Relaxed structures from a DFT study of the reaction AsHC(CH3)3* → AsH2* + CH2C(CH3)2(g) (β-hydride elimination; the group's β H atom goes to the As atom that bore the alkyl) at the two atoms of one dimer (Ge-AsHC(CH3)3 and Ge-H) on otherwise H-covered Si(001)-2×1, with its top layer of Ge

They can include metastable forms and reference structures, such as a clean host or a free molecule. Learned potentials proposed many of the starting structures, and made any amorphous part.

A slab (AsC4Ge16H57Si96), relaxed in r2SCAN+rVV10 with the first 64 atoms held:
174
Lattice="15.3748 0 0 0 15.3748 0 0 0 27.5" pbc="T T F"
H 1.922 0.789 6
H 5.766 0.789 6
H 9.609 0.789 6
H 13.453 0.789 6
H 1.922 3.055 6
H 5.766 3.055 6
H 9.609 3.055 6
H 13.453 3.055 6
H 1.922 4.633 6
H 5.766 4.633 6
H 9.609 4.633 6
H 13.453 4.633 6
H 1.922 6.899 6
H 5.766 6.899 6
H 9.609 6.899 6
H 13.453 6.899 6
H 1.922 8.476 6
H 5.766 8.476 6
H 9.609 8.476 6
H 13.453 8.476 6
H 1.922 10.742 6
H 5.766 10.742 6
H 9.609 10.742 6
H 13.453 10.742 6
H 1.922 12.32 6
H 5.766 12.32 6
H 9.609 12.32 6
H 13.453 12.32 6
H 1.922 14.586 6
H 5.766 14.586 6
H 9.609 14.586 6
H 13.453 14.586 6
Si 1.922 1.922 6.968
Si 5.766 1.922 6.968
Si 9.609 1.922 6.968
Si 13.453 1.922 6.968
Si 1.922 5.766 6.968
Si 5.766 5.766 6.968
Si 9.609 5.766 6.968
Si 13.453 5.766 6.968
Si 1.922 9.609 6.968
Si 5.766 9.609 6.968
Si 9.609 9.609 6.968
Si 13.453 9.609 6.968
Si 1.922 13.453 6.968
Si 5.766 13.453 6.968
Si 9.609 13.453 6.968
Si 13.453 13.453 6.968
Si 0 1.922 8.327
Si 3.844 1.922 8.327
Si 7.687 1.922 8.327
Si 11.531 1.922 8.327
Si 0 5.766 8.327
Si 3.844 5.766 8.327
Si 7.687 5.766 8.327
Si 11.531 5.766 8.327
Si 0 9.609 8.327
Si 3.844 9.609 8.327
Si 7.687 9.609 8.327
Si 11.531 9.609 8.327
Si 0 13.453 8.327
Si 3.844 13.453 8.327
Si 7.687 13.453 8.327
Si 11.531 13.453 8.327
Si 3.873 0 9.684
Si 7.658 0 9.685
Si 11.559 0 9.685
Si 15.344 0 9.684
Si 3.873 3.844 9.684
Si 7.657 3.844 9.684
Si 11.561 3.843 9.682
Si 15.347 3.844 9.685
Si 3.873 7.687 9.684
Si 7.657 7.687 9.684
Si 11.562 7.688 9.682
Si 15.347 7.687 9.685
Si 3.873 11.531 9.684
Si 7.657 11.531 9.684
Si 11.561 11.532 9.683
Si 15.346 11.531 9.684
Si 1.921 -0.001 10.966
Si 9.608 0.001 10.969
Si 1.923 3.845 10.968
Si 9.61 3.841 10.963
Si 1.923 7.686 10.969
Si 9.61 7.688 10.962
Si 1.922 11.53 10.967
Si 9.61 11.533 10.964
Si 5.765 0 11.118
Si 13.451 0 11.119
Si 5.765 3.846 11.12
Si 13.453 3.843 11.116
Si 5.764 7.686 11.118
Si 13.453 7.688 11.117
Si 5.765 11.53 11.119
Si 13.453 11.532 11.117
Si 1.92 1.921 12.284
Si 9.607 1.923 12.288
Si 1.927 5.765 12.291
Si 9.61 5.765 12.276
Si 1.923 9.608 12.288
Si 9.609 9.61 12.279
Si 1.921 13.452 12.286
Si 9.609 13.452 12.286
Si 5.764 1.923 12.517
Si 13.451 1.922 12.518
Si 5.768 5.767 12.522
Si 13.453 5.765 12.514
Si 5.765 9.607 12.518
Si 13.452 9.61 12.515
Si 5.764 13.453 12.516
Si 13.451 13.452 12.519
Si 0.096 1.921 13.759
Si 3.743 1.921 13.759
Si 7.783 1.927 13.763
Si 11.431 1.923 13.764
Si 0.097 5.765 13.759
Si 3.749 5.766 13.772
Si 7.795 5.782 13.752
Si 11.43 5.762 13.752
Si 0.096 9.61 13.76
Si 3.746 9.605 13.766
Si 7.789 9.6 13.754
Si 11.429 9.613 13.755
Si 0.098 13.452 13.761
Si 3.745 13.452 13.761
Si 7.784 13.452 13.76
Si 11.431 13.451 13.764
Ge 0.676 0 15.036
Ge 3.166 0 15.035
Ge 8.361 0.001 15.036
Ge 10.852 0 15.037
Ge 0.674 3.843 15.034
Ge 3.163 3.84 15.039
Ge 10.848 3.847 15.038
Ge 8.358 3.857 15.032
Ge 0.671 7.687 15.034
Ge 3.16 7.687 15.046
Ge 10.863 7.686 15.028
Ge 0.677 11.53 15.037
Ge 3.168 11.53 15.037
Ge 8.357 11.525 15.032
Ge 10.848 11.529 15.038
Ge 8.346 7.692 15.072
H 11.493 7.681 16.429
H 0.11 0 16.463
H 3.732 0.001 16.463
H 7.796 -0.001 16.464
H 11.416 0 16.465
H 0.107 3.842 16.462
H 3.716 3.82 16.47
H 7.793 3.858 16.46
H 11.417 3.855 16.465
H 0.101 7.687 16.46
H 3.709 7.692 16.478
H 0.11 11.529 16.464
H 3.734 11.532 16.465
H 7.788 11.53 16.459
H 11.414 11.523 16.467
As 7.016 7.598 17.121
H 6.705 9.089 17.077
H 9.803 9.005 17.531
H 9.806 6.391 17.664
C 9.247 8.991 18.47
H 8.648 9.902 18.521
C 9.22 6.476 18.582
C 8.38 7.748 18.603
H 8.598 5.582 18.672
H 9.979 9.021 19.286
H 9.922 6.482 19.422
C 7.56 7.817 19.89
H 6.919 8.701 19.912
H 6.931 6.934 20.017
H 8.235 7.874 20.751

A slab (AsGe16H49Si96), relaxed in r2SCAN+rVV10 with the first 64 atoms held:
162
Lattice="15.3748 0 0 0 15.3748 0 0 0 27.5" pbc="T T F"
H 1.922 0.789 6
H 5.766 0.789 6
H 9.609 0.789 6
H 13.453 0.789 6
H 1.922 3.055 6
H 5.766 3.055 6
H 9.609 3.055 6
H 13.453 3.055 6
H 1.922 4.633 6
H 5.766 4.633 6
H 9.609 4.633 6
H 13.453 4.633 6
H 1.922 6.899 6
H 5.766 6.899 6
H 9.609 6.899 6
H 13.453 6.899 6
H 1.922 8.476 6
H 5.766 8.476 6
H 9.609 8.476 6
H 13.453 8.476 6
H 1.922 10.742 6
H 5.766 10.742 6
H 9.609 10.742 6
H 13.453 10.742 6
H 1.922 12.32 6
H 5.766 12.32 6
H 9.609 12.32 6
H 13.453 12.32 6
H 1.922 14.586 6
H 5.766 14.586 6
H 9.609 14.586 6
H 13.453 14.586 6
Si 1.922 1.922 6.968
Si 5.766 1.922 6.968
Si 9.609 1.922 6.968
Si 13.453 1.922 6.968
Si 1.922 5.766 6.968
Si 5.766 5.766 6.968
Si 9.609 5.766 6.968
Si 13.453 5.766 6.968
Si 1.922 9.609 6.968
Si 5.766 9.609 6.968
Si 9.609 9.609 6.968
Si 13.453 9.609 6.968
Si 1.922 13.453 6.968
Si 5.766 13.453 6.968
Si 9.609 13.453 6.968
Si 13.453 13.453 6.968
Si 0 1.922 8.327
Si 3.844 1.922 8.327
Si 7.687 1.922 8.327
Si 11.531 1.922 8.327
Si 0 5.766 8.327
Si 3.844 5.766 8.327
Si 7.687 5.766 8.327
Si 11.531 5.766 8.327
Si 0 9.609 8.327
Si 3.844 9.609 8.327
Si 7.687 9.609 8.327
Si 11.531 9.609 8.327
Si 0 13.453 8.327
Si 3.844 13.453 8.327
Si 7.687 13.453 8.327
Si 11.531 13.453 8.327
Si 3.873 0 9.684
Si 7.658 0 9.684
Si 11.561 0 9.684
Si 15.345 0 9.684
Si 3.873 3.844 9.684
Si 7.658 3.844 9.684
Si 11.56 3.843 9.683
Si 15.346 3.844 9.684
Si 3.873 7.687 9.684
Si 7.658 7.687 9.684
Si 11.56 7.688 9.684
Si 15.346 7.687 9.684
Si 3.873 11.531 9.684
Si 7.658 11.531 9.684
Si 11.561 11.532 9.683
Si 15.346 11.531 9.684
Si 1.922 0 10.967
Si 9.61 0 10.967
Si 1.922 3.844 10.967
Si 9.61 3.843 10.965
Si 1.922 7.687 10.967
Si 9.609 7.688 10.966
Si 1.922 11.531 10.967
Si 9.61 11.531 10.965
Si 5.765 0 11.117
Si 13.453 0 11.118
Si 5.766 3.844 11.118
Si 13.453 3.842 11.116
Si 5.765 7.687 11.118
Si 13.453 7.687 11.117
Si 5.765 11.531 11.118
Si 13.453 11.532 11.116
Si 1.922 1.922 12.286
Si 9.609 1.922 12.286
Si 1.923 5.765 12.286
Si 9.612 5.765 12.283
Si 1.922 9.609 12.286
Si 9.609 9.61 12.285
Si 1.922 13.453 12.286
Si 9.61 13.453 12.284
Si 5.766 1.922 12.517
Si 13.453 1.922 12.517
Si 5.765 5.766 12.518
Si 13.453 5.764 12.514
Si 5.763 9.609 12.518
Si 13.452 9.611 12.515
Si 5.765 13.453 12.516
Si 13.452 13.452 12.517
Si 0.098 1.922 13.76
Si 3.746 1.922 13.761
Si 7.785 1.923 13.761
Si 11.432 1.922 13.762
Si 0.096 5.763 13.758
Si 3.745 5.765 13.763
Si 7.788 5.766 13.757
Si 11.435 5.763 13.759
Si 0.096 9.611 13.758
Si 3.745 9.609 13.764
Si 7.784 9.61 13.757
Si 11.433 9.61 13.76
Si 0.098 13.453 13.761
Si 3.745 13.452 13.761
Si 7.785 13.453 13.759
Si 11.432 13.452 13.761
Ge 0.677 0 15.036
Ge 3.167 0 15.037
Ge 8.363 0 15.036
Ge 10.854 -0.001 15.037
Ge 0.676 3.843 15.037
Ge 3.166 3.843 15.038
Ge 8.364 3.845 15.037
Ge 10.854 3.844 15.038
Ge 0.667 7.687 15.032
Ge 3.156 7.687 15.036
Ge 8.361 7.689 15.042
Ge 10.856 7.686 15.031
Ge 0.676 11.531 15.037
Ge 3.166 11.531 15.038
Ge 8.362 11.531 15.035
Ge 10.852 11.53 15.037
H 0.11 0 16.463
H 3.733 0 16.464
H 11.419 -0.001 16.463
H 0.108 3.844 16.464
H 3.732 3.844 16.465
H 7.797 3.844 16.464
H 11.42 3.845 16.465
H 0.103 7.686 16.46
H 3.705 7.688 16.47
H 11.414 7.687 16.463
H 0.109 11.53 16.463
H 3.732 11.531 16.465
H 7.794 11.54 16.462
H 11.418 11.529 16.464
H 7.797 15.373 16.463
H 6.103 7.848 16.877
As 7.527 7.564 17.331
H 7.786 9.045 17.562
